Relaxed structures from a DFT study of these cases:
- (dimethylamino)trimethylsilane adsorbed on Ge(100)-(2×1), with one H on each dimer atom
- the reaction Ge-H* + SiMe3(NMe2) → Ge-SiMe3* + HNMe2 (SiMe3(NMe2) = (dimethylamino)trimethylsilane) on Ge(100)-(2×1), with one H on each dimer atom
- the reaction Ge-H* + SiMe3(NMe2) → Ge-NMe2* + SiHMe3 (SiMe3(NMe2) = (dimethylamino)trimethylsilane) on Ge(100)-(2×1), with one H on each dimer atom

They can include metastable forms and reference structures, such as a clean host or a free molecule. Learned potentials proposed many of the starting structures, and made any amorphous part.

A slab (C5Ge56H39NSi), relaxed in r2SCAN+rVV10 with the first 32 atoms held:
102
Lattice="11.3135 0 0 0 11.3135 0 0 0 32.5" pbc="T T F"
H 3.677 0.848 6.007
H 9.331 0.846 6
H 4.808 1.98 6.007
H 10.467 1.982 6
H 0.846 3.674 6
H 6.505 3.677 6.007
H 1.982 4.811 6
H 7.637 4.808 6.007
H 3.674 6.503 6
H 9.334 6.505 6.007
H 4.811 7.639 6
H 10.465 7.637 6.007
H 0.848 9.334 6.007
H 6.503 9.331 6
H 1.98 10.465 6.007
H 7.639 10.467 6
Ge 2.828 0 6.937
Ge 8.485 0 6.937
Ge 0 2.828 6.937
Ge 5.657 2.828 6.937
Ge 2.828 5.657 6.937
Ge 8.485 5.657 6.937
Ge 0 8.485 6.937
Ge 5.657 8.485 6.937
Ge 1.414 1.414 8.352
Ge 7.071 1.414 8.352
Ge 4.243 4.243 8.352
Ge 9.899 4.243 8.352
Ge 1.414 7.071 8.352
Ge 7.071 7.071 8.352
Ge 4.243 9.899 8.352
Ge 9.899 9.899 8.352
Ge 11.291 0.022 9.76
Ge 8.506 2.807 9.758
Ge 2.806 2.85 9.758
Ge 0.023 5.635 9.756
Ge 5.634 5.68 9.76
Ge 2.851 8.463 9.757
Ge 8.462 8.508 9.758
Ge 5.679 11.29 9.756
Ge 4.242 1.41 11.08
Ge 7.071 4.243 11.085
Ge 9.901 7.071 11.081
Ge 1.416 9.899 11.084
Ge 9.897 1.416 11.254
Ge 1.413 4.244 11.252
Ge 4.242 7.074 11.256
Ge 7.068 9.9 11.254
Ge 5.654 2.824 12.44
Ge 8.489 5.658 12.443
Ge 0.001 8.484 12.443
Ge 2.832 11.311 12.447
Ge 8.481 0.002 12.712
Ge 11.311 2.832 12.712
Ge 2.827 5.658 12.712
Ge 5.657 8.487 12.718
Ge 1.495 1.333 13.994
Ge 6.985 1.499 14.003
Ge 4.327 4.162 13.992
Ge 9.816 4.327 14.004
Ge 7.152 6.984 13.998
Ge 1.33 7.153 14.005
Ge 9.978 9.816 13.995
Ge 4.163 9.985 14.015
Ge 5.122 0.543 15.27
Ge 3.353 2.304 15.253
Ge 7.945 3.368 15.256
Ge 6.179 5.129 15.256
Ge 10.779 6.191 15.266
Ge 9.013 7.957 15.257
Ge 2.287 9.024 15.258
Ge 0.523 10.788 15.253
H 5.496 0.184 16.72
H 2.964 2.678 16.695
H 8.324 2.989 16.7
H 5.794 5.521 16.696
H 11.157 5.816 16.711
H 8.643 8.349 16.698
H 2.643 8.66 16.709
H 0.149 11.162 16.698
H 5.748 8.1 16.967
H 3.366 5.332 17.376
C 5.691 8.411 18.014
H 5.037 3.666 18.123
H 7.966 5.938 18.096
H 3.378 6.937 18.119
H 4.72 8.888 18.169
H 6.454 9.178 18.175
C 3.571 5.881 18.309
N 4.936 5.673 18.738
C 5.221 4.284 19.016
H 2.845 5.531 19.057
C 7.75 6.384 19.071
Si 5.981 6.981 19.189
H 8.432 7.228 19.206
H 6.264 4.148 19.301
H 4.589 3.883 19.822
H 7.995 5.647 19.84
C 5.666 7.587 20.934
H 4.635 7.931 21.051
H 6.323 8.421 21.193
H 5.833 6.793 21.666

A slab (C5Ge56H39NSi), relaxed in r2SCAN+rVV10 with the first 32 atoms held:
102
Lattice="11.3135 0 0 0 11.3135 0 0 0 32.5" pbc="T T F"
H 3.677 0.848 6.007
H 9.331 0.846 6
H 4.808 1.98 6.007
H 10.467 1.982 6
H 0.846 3.674 6
H 6.505 3.677 6.007
H 1.982 4.811 6
H 7.637 4.808 6.007
H 3.674 6.503 6
H 9.334 6.505 6.007
H 4.811 7.639 6
H 10.465 7.637 6.007
H 0.848 9.334 6.007
H 6.503 9.331 6
H 1.98 10.465 6.007
H 7.639 10.467 6
Ge 2.828 0 6.937
Ge 8.485 0 6.937
Ge 0 2.828 6.937
Ge 5.657 2.828 6.937
Ge 2.828 5.657 6.937
Ge 8.485 5.657 6.937
Ge 0 8.485 6.937
Ge 5.657 8.485 6.937
Ge 1.414 1.414 8.352
Ge 7.071 1.414 8.352
Ge 4.243 4.243 8.352
Ge 9.899 4.243 8.352
Ge 1.414 7.071 8.352
Ge 7.071 7.071 8.352
Ge 4.243 9.899 8.352
Ge 9.899 9.899 8.352
Ge 11.292 0.022 9.759
Ge 8.508 2.806 9.759
Ge 2.805 2.85 9.756
Ge 0.022 5.634 9.757
Ge 5.636 5.679 9.758
Ge 2.851 8.464 9.759
Ge 8.463 8.508 9.756
Ge 5.679 11.291 9.757
Ge 4.24 1.413 11.08
Ge 7.072 4.243 11.084
Ge 9.899 7.072 11.079
Ge 1.415 9.9 11.086
Ge 9.902 1.413 11.256
Ge 1.412 4.239 11.252
Ge 4.244 7.071 11.254
Ge 7.072 9.9 11.252
Ge 2.829 0.003 12.449
Ge 5.654 2.825 12.438
Ge 8.488 5.66 12.443
Ge 11.312 8.483 12.443
Ge 8.485 -0.001 12.713
Ge 0.001 2.828 12.718
Ge 2.827 5.653 12.707
Ge 5.66 8.486 12.712
Ge 1.499 1.333 14.013
Ge 6.99 1.501 13.995
Ge 4.323 4.157 13.994
Ge 9.81 4.322 14
Ge 7.155 6.99 14.001
Ge 1.33 7.147 13.995
Ge 9.981 9.812 14.004
Ge 4.166 9.983 14.001
Ge 6.187 5.121 15.247
Ge 5.134 0.532 15.261
Ge 3.367 2.298 15.266
Ge 7.951 3.356 15.259
Ge 10.784 6.182 15.259
Ge 9.018 7.95 15.267
Ge 2.304 9.006 15.251
Ge 0.539 10.768 15.254
H 5.516 0.156 16.705
H 3.001 2.684 16.71
H 8.332 2.989 16.706
H 5.8 5.504 16.687
H 11.176 5.809 16.701
H 8.642 8.33 16.711
H 2.676 8.63 16.696
H 0.172 11.12 16.702
H 10.912 2.676 16.958
H 8.71 0.431 17.515
H 0.688 1.812 18.045
C 11.212 2.567 18.005
H 8.22 5.116 18.076
H 0.344 3.512 18.324
H 6.497 3.376 18.364
C 9.107 0.388 18.534
H 9.906 10.955 18.545
H 9.836 4.837 18.732
N 8.513 3.218 18.935
C 8.777 4.639 18.898
H 6.933 1.851 19.144
Si 9.778 2.042 19.089
H 8.315 0.016 19.188
C 7.115 2.926 19.156
H 8.477 5.141 19.829
H 6.755 3.325 20.115
C 10.404 1.887 20.849
H 11.202 1.144 20.926
H 10.804 2.838 21.209
H 9.603 1.587 21.529

A slab (C5Ge56H39NSi), relaxed in r2SCAN+rVV10 with the first 32 atoms held:
102
Lattice="11.3135 0 0 0 11.3135 0 0 0 32.5" pbc="T T F"
H 3.677 0.848 6.007
H 9.331 0.846 6
H 4.808 1.98 6.007
H 10.467 1.982 6
H 0.846 3.674 6
H 6.505 3.677 6.007
H 1.982 4.811 6
H 7.637 4.808 6.007
H 3.674 6.503 6
H 9.334 6.505 6.007
H 4.811 7.639 6
H 10.465 7.637 6.007
H 0.848 9.334 6.007
H 6.503 9.331 6
H 1.98 10.465 6.007
H 7.639 10.467 6
Ge 2.828 0 6.937
Ge 8.485 0 6.937
Ge 0 2.828 6.937
Ge 5.657 2.828 6.937
Ge 2.828 5.657 6.937
Ge 8.485 5.657 6.937
Ge 0 8.485 6.937
Ge 5.657 8.485 6.937
Ge 1.414 1.414 8.352
Ge 7.071 1.414 8.352
Ge 4.243 4.243 8.352
Ge 9.899 4.243 8.352
Ge 1.414 7.071 8.352
Ge 7.071 7.071 8.352
Ge 4.243 9.899 8.352
Ge 9.899 9.899 8.352
Ge 11.292 0.021 9.759
Ge 8.507 2.807 9.758
Ge 2.807 2.851 9.757
Ge 0.023 5.635 9.756
Ge 5.634 5.68 9.76
Ge 2.85 8.464 9.759
Ge 8.463 8.507 9.757
Ge 5.679 11.29 9.756
Ge 4.242 1.413 11.079
Ge 7.071 4.243 11.085
Ge 9.901 7.071 11.08
Ge 1.414 9.899 11.088
Ge 9.899 1.415 11.254
Ge 1.416 4.245 11.252
Ge 4.241 7.072 11.256
Ge 7.069 9.897 11.252
Ge 2.831 0.003 12.447
Ge 5.654 2.825 12.441
Ge 8.488 5.659 12.442
Ge 11.312 8.482 12.447
Ge 0.002 2.832 12.71
Ge 2.828 5.657 12.716
Ge 5.657 8.486 12.716
Ge 8.481 11.311 12.709
Ge 1.499 1.34 14.001
Ge 6.987 1.494 13.998
Ge 4.331 4.162 13.998
Ge 9.82 4.327 13.998
Ge 7.151 6.982 13.999
Ge 1.329 7.152 14.009
Ge 9.975 9.815 14
Ge 4.161 9.985 14.008
Ge 7.954 3.36 15.248
Ge 5.126 0.535 15.267
Ge 3.362 2.304 15.264
Ge 6.189 5.123 15.26
Ge 10.778 6.187 15.268
Ge 9.01 7.952 15.263
Ge 2.284 9.03 15.253
Ge 0.521 10.792 15.251
H 5.508 0.162 16.711
H 2.984 2.683 16.708
H 8.337 2.976 16.689
H 5.816 5.493 16.708
H 11.151 5.807 16.712
H 8.632 8.332 16.707
H 2.636 8.678 16.704
H 0.151 11.161 16.699
H 3.258 5.857 17.158
H 5.507 8.113 17.198
H 7.796 5.3 18.201
C 3.07 6.09 18.21
H 2.281 6.846 18.246
C 5.226 8.29 18.24
H 4.443 9.051 18.247
H 6.074 3.547 18.273
H 2.67 5.191 18.685
H 6.091 8.718 18.753
N 5.843 5.525 18.949
H 7.437 6.891 18.879
H 4.51 3.903 19.015
C 7.257 5.824 19.005
C 5.579 4.11 19.079
Si 4.605 6.732 19.068
H 5.948 3.706 20.033
H 7.709 5.509 19.957
C 4.16 7.133 20.844
H 3.368 7.885 20.899
H 3.807 6.244 21.373
H 5.023 7.521 21.391

A slab (C5Ge56H39NSi), relaxed in r2SCAN+rVV10 with the first 32 atoms held:
102
Lattice="11.3135 0 0 0 11.3135 0 0 0 32.5" pbc="T T F"
H 3.677 0.848 6.007
H 9.331 0.846 6
H 4.808 1.98 6.007
H 10.467 1.982 6
H 0.846 3.674 6
H 6.505 3.677 6.007
H 1.982 4.811 6
H 7.637 4.808 6.007
H 3.674 6.503 6
H 9.334 6.505 6.007
H 4.811 7.639 6
H 10.465 7.637 6.007
H 0.848 9.334 6.007
H 6.503 9.331 6
H 1.98 10.465 6.007
H 7.639 10.467 6
Ge 2.828 0 6.937
Ge 8.485 0 6.937
Ge 0 2.828 6.937
Ge 5.657 2.828 6.937
Ge 2.828 5.657 6.937
Ge 8.485 5.657 6.937
Ge 0 8.485 6.937
Ge 5.657 8.485 6.937
Ge 1.414 1.414 8.352
Ge 7.071 1.414 8.352
Ge 4.243 4.243 8.352
Ge 9.899 4.243 8.352
Ge 1.414 7.071 8.352
Ge 7.071 7.071 8.352
Ge 4.243 9.899 8.352
Ge 9.899 9.899 8.352
Ge 11.291 0.023 9.756
Ge 2.807 2.85 9.759
Ge 8.508 2.806 9.757
Ge 0.023 5.634 9.759
Ge 5.634 5.679 9.756
Ge 2.851 8.463 9.757
Ge 8.463 8.507 9.759
Ge 5.679 11.292 9.76
Ge 4.243 1.414 11.088
Ge 7.069 4.242 11.079
Ge 9.9 7.071 11.085
Ge 1.415 9.901 11.08
Ge 9.902 1.415 11.252
Ge 1.416 4.241 11.256
Ge 4.241 7.069 11.252
Ge 7.071 9.899 11.255
Ge 2.826 -0.001 12.447
Ge 5.659 2.83 12.447
Ge 8.481 5.655 12.44
Ge 0.003 8.488 12.442
Ge 8.489 0.002 12.711
Ge 0 2.828 12.716
Ge 2.829 5.656 12.715
Ge 5.655 8.482 12.711
Ge 1.495 1.329 14.009
Ge 6.996 1.498 14.001
Ge 4.329 4.162 14.008
Ge 9.819 4.332 13.996
Ge 7.151 6.987 13.999
Ge 1.328 7.151 13.998
Ge 9.985 9.819 13.999
Ge 4.159 9.976 14
Ge 9.02 7.951 15.248
Ge 5.135 0.523 15.252
Ge 3.372 2.286 15.253
Ge 7.962 3.362 15.262
Ge 6.193 5.126 15.268
Ge 10.785 6.186 15.26
Ge 2.296 9.01 15.262
Ge 0.531 10.778 15.268
H 5.508 0.149 16.697
H 3.014 2.647 16.702
H 8.344 2.984 16.705
H 5.816 5.506 16.712
H 11.155 5.803 16.705
H 8.636 8.335 16.689
H 2.679 8.631 16.706
H 0.149 11.151 16.712
H 0.221 3.236 17.095
H 2.45 5.479 17.317
H 1.112 2.222 18.232
C 0.373 3.023 18.158
H 9.136 6.009 18.214
H 10.884 7.749 18.223
H 3.326 4.364 18.368
C 2.577 5.16 18.356
H 10.749 2.629 18.557
N 11.099 5.784 18.938
H 2.994 5.999 18.918
H 1.158 7.372 18.898
H 9.473 4.456 18.985
C 9.68 5.525 19.039
C 0.09 7.195 19.02
Si 0.975 4.532 19.089
H 9.255 5.908 19.978
H 11.089 7.634 19.978
H 2.025 3.249 20.95
C 1.274 4.04 20.872
H 0.357 3.669 21.337
H 1.623 4.889 21.465

A slab (C5Ge56H39NSi), relaxed in r2SCAN+rVV10 with the first 32 atoms held:
102
Lattice="11.3135 0 0 0 11.3135 0 0 0 32.5" pbc="T T F"
H 3.677 0.848 6.007
H 9.331 0.846 6
H 4.808 1.98 6.007
H 10.467 1.982 6
H 0.846 3.674 6
H 6.505 3.677 6.007
H 1.982 4.811 6
H 7.637 4.808 6.007
H 3.674 6.503 6
H 9.334 6.505 6.007
H 4.811 7.639 6
H 10.465 7.637 6.007
H 0.848 9.334 6.007
H 6.503 9.331 6
H 1.98 10.465 6.007
H 7.639 10.467 6
Ge 2.828 0 6.937
Ge 8.485 0 6.937
Ge 0 2.828 6.937
Ge 5.657 2.828 6.937
Ge 2.828 5.657 6.937
Ge 8.485 5.657 6.937
Ge 0 8.485 6.937
Ge 5.657 8.485 6.937
Ge 1.414 1.414 8.352
Ge 7.071 1.414 8.352
Ge 4.243 4.243 8.352
Ge 9.899 4.243 8.352
Ge 1.414 7.071 8.352
Ge 7.071 7.071 8.352
Ge 4.243 9.899 8.352
Ge 9.899 9.899 8.352
Ge 11.291 0.022 9.758
Ge 8.506 2.808 9.758
Ge 2.806 2.852 9.757
Ge 0.022 5.636 9.757
Ge 5.635 5.679 9.759
Ge 2.852 8.461 9.758
Ge 8.462 8.507 9.759
Ge 5.679 11.291 9.756
Ge 4.243 1.414 11.079
Ge 7.07 4.244 11.087
Ge 9.9 7.07 11.083
Ge 1.416 9.897 11.081
Ge 9.898 1.415 11.251
Ge 1.416 4.248 11.253
Ge 4.244 7.071 11.257
Ge 7.067 9.898 11.253
Ge 5.654 2.827 12.444
Ge 8.484 5.661 12.447
Ge 0.003 8.482 12.442
Ge 2.831 11.312 12.439
Ge 8.48 0.001 12.707
Ge -0.001 2.834 12.706
Ge 2.831 5.657 12.72
Ge 5.657 8.484 12.72
Ge 1.496 1.337 13.985
Ge 6.986 1.495 14.001
Ge 4.327 4.158 14.008
Ge 9.818 4.326 14
Ge 7.154 6.989 14.01
Ge 1.334 7.155 14.009
Ge 9.977 9.818 13.989
Ge 4.16 9.985 14.005
Ge 2.276 9.043 15.248
Ge 0.515 10.801 15.241
Ge 5.125 0.533 15.264
Ge 3.354 2.29 15.257
Ge 7.955 3.358 15.257
Ge 6.193 5.121 15.262
Ge 10.784 6.188 15.262
Ge 9.024 7.957 15.258
H 5.501 0.162 16.709
H 2.954 2.639 16.7
H 8.335 2.978 16.699
H 3.258 5.294 16.73
H 5.819 5.507 16.699
H 11.157 5.81 16.707
H 8.677 8.349 16.704
H 2.627 8.71 16.706
H 0.144 11.174 16.687
H 4.939 8.196 16.921
H 6.508 7.693 17.545
H 2.513 6.634 17.613
C 2.957 5.644 17.732
C 5.558 8.153 17.823
H 4.951 3.85 18.055
H 2.168 4.965 18.085
H 5.762 9.183 18.129
N 4.066 5.68 18.656
C 4.586 4.366 18.957
H 2.583 8.491 19.119
Si 4.717 7.189 19.198
H 3.808 3.727 19.398
H 5.414 4.427 19.662
C 3.334 8.254 19.876
H 6.835 6.293 20.164
H 3.73 9.206 20.24
C 5.973 6.85 20.537
H 2.825 7.759 20.706
H 6.347 7.8 20.928
H 5.545 6.294 21.375

A slab (C5Ge56H39NSi), relaxed in r2SCAN+rVV10 with the first 32 atoms held:
102
Lattice="11.3135 0 0 0 11.3135 0 0 0 32.5" pbc="T T F"
H 3.677 0.848 6.007
H 9.331 0.846 6
H 4.808 1.98 6.007
H 10.467 1.982 6
H 0.846 3.674 6
H 6.505 3.677 6.007
H 1.982 4.811 6
H 7.637 4.808 6.007
H 3.674 6.503 6
H 9.334 6.505 6.007
H 4.811 7.639 6
H 10.465 7.637 6.007
H 0.848 9.334 6.007
H 6.503 9.331 6
H 1.98 10.465 6.007
H 7.639 10.467 6
Ge 2.828 0 6.937
Ge 8.485 0 6.937
Ge 0 2.828 6.937
Ge 5.657 2.828 6.937
Ge 2.828 5.657 6.937
Ge 8.485 5.657 6.937
Ge 0 8.485 6.937
Ge 5.657 8.485 6.937
Ge 1.414 1.414 8.352
Ge 7.071 1.414 8.352
Ge 4.243 4.243 8.352
Ge 9.899 4.243 8.352
Ge 1.414 7.071 8.352
Ge 7.071 7.071 8.352
Ge 4.243 9.899 8.352
Ge 9.899 9.899 8.352
Ge 11.291 0.023 9.755
Ge 2.808 2.85 9.758
Ge 8.507 2.806 9.758
Ge 0.022 5.635 9.76
Ge 5.633 5.679 9.755
Ge 2.85 8.463 9.758
Ge 8.463 8.507 9.758
Ge 5.679 11.292 9.76
Ge 4.243 1.415 11.087
Ge 7.066 4.242 11.079
Ge 9.899 7.072 11.085
Ge 1.415 9.903 11.079
Ge 9.901 1.414 11.252
Ge 1.416 4.241 11.255
Ge 4.242 7.069 11.253
Ge 7.072 9.899 11.255
Ge 2.827 0 12.447
Ge 5.657 2.83 12.449
Ge 8.478 5.655 12.438
Ge 0.002 8.492 12.439
Ge 8.489 0.001 12.713
Ge 0.001 2.826 12.713
Ge 2.83 5.655 12.715
Ge 5.656 8.481 12.711
Ge 1.497 1.329 14.01
Ge 6.995 1.498 14.002
Ge 4.326 4.159 14.012
Ge 9.817 4.328 13.989
Ge 7.153 6.987 14.001
Ge 1.328 7.154 13.992
Ge 9.984 9.817 14.003
Ge 4.159 9.976 13.999
Ge 10.784 6.183 15.243
Ge 5.134 0.522 15.254
Ge 3.37 2.285 15.263
Ge 7.963 3.362 15.261
Ge 6.192 5.125 15.268
Ge 9.023 7.946 15.252
Ge 2.297 9.009 15.261
Ge 0.533 10.777 15.268
H 5.508 0.145 16.698
H 3.016 2.638 16.717
H 8.347 2.984 16.704
H 5.817 5.505 16.713
H 11.165 5.807 16.685
H 8.647 8.321 16.698
H 2.682 8.631 16.703
H 0.155 11.153 16.713
H 2.222 5.23 16.959
H 0.461 3.485 17.075
H 0.062 7.993 17.975
C 2.128 5.344 18.052
H 9.082 5.693 18.147
C 0.431 3.647 18.165
H 2.371 6.379 18.296
H 10.734 3.419 18.504
H 2.889 4.695 18.509
N 0.793 5.008 18.489
H 1.118 2.918 18.618
C 0.183 7.817 19.048
C 9.34 5.643 19.209
H 1.19 8.134 19.327
Si 11.145 6.036 19.504
H 9.057 4.655 19.577
H 10.797 8.474 19.571
H 8.718 6.372 19.735
C 0.209 5.8 21.323
H 1.254 6.034 21.543
H 0.031 4.767 21.632
H 10.9 6.444 21.949

A slab (C3Ge56H32Si), relaxed in r2SCAN+rVV10 with the first 32 atoms held:
92
Lattice="11.3135 0 0 0 11.3135 0 0 0 32.5" pbc="T T F"
H 3.677 0.848 6.007
H 9.331 0.846 6
H 4.808 1.98 6.007
H 10.467 1.982 6
H 0.846 3.674 6
H 6.505 3.677 6.007
H 1.982 4.811 6
H 7.637 4.808 6.007
H 3.674 6.503 6
H 9.334 6.505 6.007
H 4.811 7.639 6
H 10.465 7.637 6.007
H 0.848 9.334 6.007
H 6.503 9.331 6
H 1.98 10.465 6.007
H 7.639 10.467 6
Ge 2.828 0 6.937
Ge 8.485 0 6.937
Ge 0 2.828 6.937
Ge 5.657 2.828 6.937
Ge 2.828 5.657 6.937
Ge 8.485 5.657 6.937
Ge 0 8.485 6.937
Ge 5.657 8.485 6.937
Ge 1.414 1.414 8.352
Ge 7.071 1.414 8.352
Ge 4.243 4.243 8.352
Ge 9.899 4.243 8.352
Ge 1.414 7.071 8.352
Ge 7.071 7.071 8.352
Ge 4.243 9.899 8.352
Ge 9.899 9.899 8.352
Ge 11.288 0.025 9.757
Ge 2.808 2.848 9.759
Ge 8.507 2.807 9.759
Ge 0.023 5.632 9.758
Ge 5.636 5.677 9.757
Ge 2.851 8.463 9.757
Ge 8.462 8.51 9.757
Ge 5.678 11.292 9.76
Ge 4.246 1.416 11.089
Ge 7.07 4.241 11.086
Ge 9.898 7.071 11.077
Ge 1.413 9.903 11.078
Ge 9.9 1.417 11.256
Ge 1.414 4.236 11.255
Ge 4.243 7.068 11.251
Ge 7.073 9.902 11.255
Ge 2.823 0.002 12.443
Ge 8.483 5.661 12.44
Ge 0 8.485 12.434
Ge 5.664 2.825 12.456
Ge 8.484 0.008 12.719
Ge 11.308 2.831 12.723
Ge 2.833 5.648 12.709
Ge 5.659 8.482 12.707
Ge 1.491 1.326 14.012
Ge 7.007 1.515 14.026
Ge 4.33 4.157 14.009
Ge 9.791 4.32 14
Ge 7.148 6.984 14
Ge 1.333 7.148 13.984
Ge 9.982 9.816 13.992
Ge 4.164 9.981 13.987
Ge 10.776 6.195 15.237
Ge 9.012 7.957 15.248
Ge 2.312 8.997 15.243
Ge 5.128 0.525 15.252
Ge 3.361 2.291 15.262
Ge 7.979 3.349 15.346
Ge 6.201 5.112 15.266
Ge 0.544 10.749 15.255
H 10.956 2.039 16.589
H 5.469 0.119 16.697
H 2.985 2.664 16.708
H 5.797 5.525 16.695
H 11.164 5.868 16.692
H 8.646 8.332 16.696
H 2.685 8.621 16.687
H 0.172 11.076 16.713
H 11.131 3.674 17.226
C 10.666 2.703 17.406
H 8.271 0.425 17.457
Si 8.805 2.853 17.542
C 8.074 1.244 18.154
H 6.993 1.316 18.286
H 11.086 2.292 18.329
H 8.708 5.224 18.276
C 8.355 4.272 18.678
H 7.275 4.348 18.819
H 8.515 0.975 19.118
H 8.817 4.133 19.659

A slab (C3Ge56H32Si), relaxed in r2SCAN+rVV10 with the first 32 atoms held:
92
Lattice="11.3135 0 0 0 11.3135 0 0 0 32.5" pbc="T T F"
H 3.677 0.848 6.007
H 9.331 0.846 6
H 4.808 1.98 6.007
H 10.467 1.982 6
H 0.846 3.674 6
H 6.505 3.677 6.007
H 1.982 4.811 6
H 7.637 4.808 6.007
H 3.674 6.503 6
H 9.334 6.505 6.007
H 4.811 7.639 6
H 10.465 7.637 6.007
H 0.848 9.334 6.007
H 6.503 9.331 6
H 1.98 10.465 6.007
H 7.639 10.467 6
Ge 2.828 0 6.937
Ge 8.485 0 6.937
Ge 0 2.828 6.937
Ge 5.657 2.828 6.937
Ge 2.828 5.657 6.937
Ge 8.485 5.657 6.937
Ge 0 8.485 6.937
Ge 5.657 8.485 6.937
Ge 1.414 1.414 8.352
Ge 7.071 1.414 8.352
Ge 4.243 4.243 8.352
Ge 9.899 4.243 8.352
Ge 1.414 7.071 8.352
Ge 7.071 7.071 8.352
Ge 4.243 9.899 8.352
Ge 9.899 9.899 8.352
Ge 11.287 0.026 9.755
Ge 8.506 2.807 9.758
Ge 2.806 2.85 9.757
Ge 0.023 5.634 9.76
Ge 5.636 5.678 9.757
Ge 2.851 8.463 9.757
Ge 8.463 8.507 9.758
Ge 5.68 11.29 9.76
Ge 4.244 1.416 11.083
Ge 7.071 4.243 11.084
Ge 9.897 7.069 11.085
Ge 1.411 9.903 11.074
Ge 9.897 1.416 11.254
Ge 1.417 4.24 11.256
Ge 4.244 7.069 11.251
Ge 7.074 9.897 11.257
Ge 2.824 0 12.436
Ge 5.658 2.829 12.447
Ge 8.484 5.654 12.449
Ge 0 8.49 12.437
Ge 8.481 0.005 12.716
Ge 11.308 2.833 12.715
Ge 2.837 5.654 12.713
Ge 5.66 8.476 12.713
Ge 1.493 1.332 13.996
Ge 6.999 1.516 14.007
Ge 4.338 4.163 14.01
Ge 9.798 4.312 14.01
Ge 7.152 6.976 14.012
Ge 1.334 7.154 13.985
Ge 9.982 9.821 13.999
Ge 4.159 9.98 13.985
Ge 5.117 0.533 15.237
Ge 10.782 6.194 15.239
Ge 2.305 9.009 15.246
Ge 3.356 2.298 15.25
Ge 7.992 3.32 15.347
Ge 6.217 5.096 15.283
Ge 9.018 7.957 15.253
Ge 0.544 10.772 15.254
H 5.434 0.138 16.691
H 8.927 0.171 16.671
H 2.979 2.664 16.699
H 5.811 5.501 16.714
H 11.183 5.874 16.69
H 8.652 8.333 16.701
H 2.681 8.632 16.691
H 0.186 11.137 16.707
H 11.14 2.487 16.773
C 8.487 0.667 17.541
Si 8.753 2.519 17.484
H 7.428 0.407 17.572
C 10.585 2.873 17.632
H 10.791 3.941 17.71
H 8.966 0.251 18.433
H 10.983 2.384 18.527
H 6.725 3.168 18.762
C 7.795 3.369 18.847
H 7.934 4.452 18.814
H 8.128 3.015 19.827

A slab (C2Ge56H29N), relaxed in r2SCAN+rVV10 with the first 32 atoms held:
88
Lattice="11.3135 0 0 0 11.3135 0 0 0 32.5" pbc="T T F"
H 3.677 0.849 6.007
H 9.331 0.846 6
H 4.808 1.98 6.007
H 10.467 1.982 6
H 0.846 3.674 6
H 6.505 3.677 6.007
H 1.982 4.811 6
H 7.637 4.808 6.007
H 3.674 6.503 6
H 9.334 6.505 6.007
H 4.811 7.639 6
H 10.465 7.637 6.007
H 0.849 9.334 6.007
H 6.503 9.331 6
H 1.98 10.465 6.007
H 7.639 10.467 6
Ge 2.828 0 6.937
Ge 8.485 0 6.937
Ge 0 2.828 6.937
Ge 5.657 2.828 6.937
Ge 2.828 5.657 6.937
Ge 8.485 5.657 6.937
Ge 0 8.485 6.937
Ge 5.657 8.485 6.937
Ge 1.414 1.414 8.352
Ge 7.071 1.414 8.352
Ge 4.243 4.243 8.352
Ge 9.899 4.243 8.352
Ge 1.414 7.071 8.352
Ge 7.071 7.071 8.352
Ge 4.243 9.899 8.352
Ge 9.899 9.899 8.352
Ge 11.291 0.02 9.758
Ge 8.507 2.805 9.754
Ge 2.807 2.85 9.758
Ge 0.023 5.636 9.758
Ge 5.635 5.679 9.757
Ge 2.846 8.465 9.758
Ge 8.463 8.508 9.759
Ge 5.68 11.292 9.758
Ge 4.245 1.413 11.084
Ge 7.07 4.238 11.079
Ge 9.902 7.074 11.085
Ge 1.407 9.895 11.09
Ge 9.895 1.411 11.249
Ge 4.242 7.074 11.249
Ge 1.415 4.244 11.253
Ge 7.075 9.904 11.256
Ge 5.659 2.828 12.448
Ge 8.489 5.65 12.436
Ge 2.831 11.309 12.442
Ge 11.3 8.492 12.463
Ge 8.49 0 12.722
Ge -0.001 2.821 12.703
Ge 2.833 5.66 12.709
Ge 5.658 8.487 12.709
Ge 1.497 1.331 13.99
Ge 6.989 1.498 14.012
Ge 4.327 4.166 14
Ge 9.817 4.311 13.992
Ge 7.146 6.976 13.985
Ge 1.338 7.153 14.002
Ge 9.963 9.814 14.039
Ge 4.162 9.982 14.006
Ge 3.349 2.307 15.249
Ge 5.111 0.544 15.262
Ge 7.952 3.367 15.267
Ge 6.185 5.13 15.265
Ge 10.81 6.151 15.256
Ge 9.017 7.884 15.273
Ge 2.297 9.018 15.266
Ge 0.536 10.789 15.259
H 6.5 8.712 16.443
H 5.459 0.185 16.717
H 2.969 2.68 16.693
H 8.341 3.006 16.711
H 5.805 5.519 16.703
H 11.184 5.758 16.696
H 2.677 8.639 16.709
H 0.189 11.193 16.703
H 7.519 10.108 16.858
N 8.456 8.191 17.017
C 7.295 9.057 17.111
H 9.812 9.63 17.836
H 10.365 7.94 17.861
C 9.49 8.584 17.961
H 6.902 9.04 18.134
H 9.108 8.475 18.982
